Relaxed point defects in RuOsSi2 (P21)

Each is one defect in a periodic cell, named by the atoms that it adds and removes. Nearby atoms may have rearranged, and its site needn't be the most stable one. Unless it was free, the lattice is the bulk crystal's, which may come from another functional.

One interstitial H atom (HOs16Ru16Si32, net moment 1 μB), relaxed in r2SCAN with the lattice free:
65
Lattice="-9.4837 -0.0013 4.7347 9.4689 0.0015 4.7384 -9.4601 9.4662 -9.4747" pbc="T T T"
Si -8.708 8.491 -6.693
Ru -10.066 7.113 -5.309
Os -5.32 7.111 -5.319
Si -15.82 9.303 -5.156
Si -6.334 9.298 -5.155
Si -11.043 9.303 -5.139
Si -1.577 9.298 -5.118
Si -7.895 6.939 -4.316
Si -3.111 6.944 -4.311
Os -4.13 4.749 -4.136
Os -15.986 8.295 -2.958
Os -6.514 8.318 -2.953
Ru -11.233 8.307 -2.949
Ru -1.749 8.321 -2.93
Si -10.223 6.129 -2.773
Si -5.535 6.113 -2.78
Si -0.748 6.134 -2.769
Si -13.415 8.459 -1.963
Si -3.952 3.746 -1.944
Si -8.718 8.483 -1.949
Si -3.929 8.475 -1.945
Os -12.435 5.938 -1.781
Ru -7.713 5.949 -1.799
Os -2.951 5.944 -1.774
Ru 1.77 5.956 -1.762
Os -5.333 2.373 -0.583
Ru -0.601 2.381 -0.568
Ru -10.09 7.114 -0.57
Os -5.335 7.11 -0.593
Si -11.06 4.589 -0.4
Si -6.357 4.577 -0.413
Si -1.575 4.572 -0.398
Si 3.138 4.581 -0.402
Si -3.126 2.203 0.426
Si 1.58 2.198 0.417
Si -7.897 6.949 0.392
Si -3.13 6.938 0.42
Ru 0.602 0.01 0.581
Os -4.145 4.742 0.594
Ru 0.604 4.745 0.586
Ru -8.861 4.761 0.605
H -9.645 3.138 1.024
Ru -11.259 3.569 1.807
Os -6.522 3.572 1.783
Ru -1.759 3.584 1.787
Os 2.96 3.574 1.789
Si -0.756 1.392 1.949
Si -5.539 1.364 1.972
Si 3.945 1.371 1.962
Si -5.538 6.102 1.965
Si -3.94 3.735 2.779
Si 0.757 3.762 2.778
Ru 1.773 1.207 2.941
Si -8.677 3.781 2.863
Ru -7.728 1.216 2.957
Os -2.959 1.217 2.963
Os 6.501 1.187 2.969
Os -5.342 2.383 4.149
Ru -0.599 2.384 4.145
Si 1.642 2.151 5.121
Si -3.138 2.206 5.16
Os -4.151 0.009 5.326
Ru 0.587 0.015 5.325
Os 5.329 0.012 5.345
Si -0.783 1.311 6.763
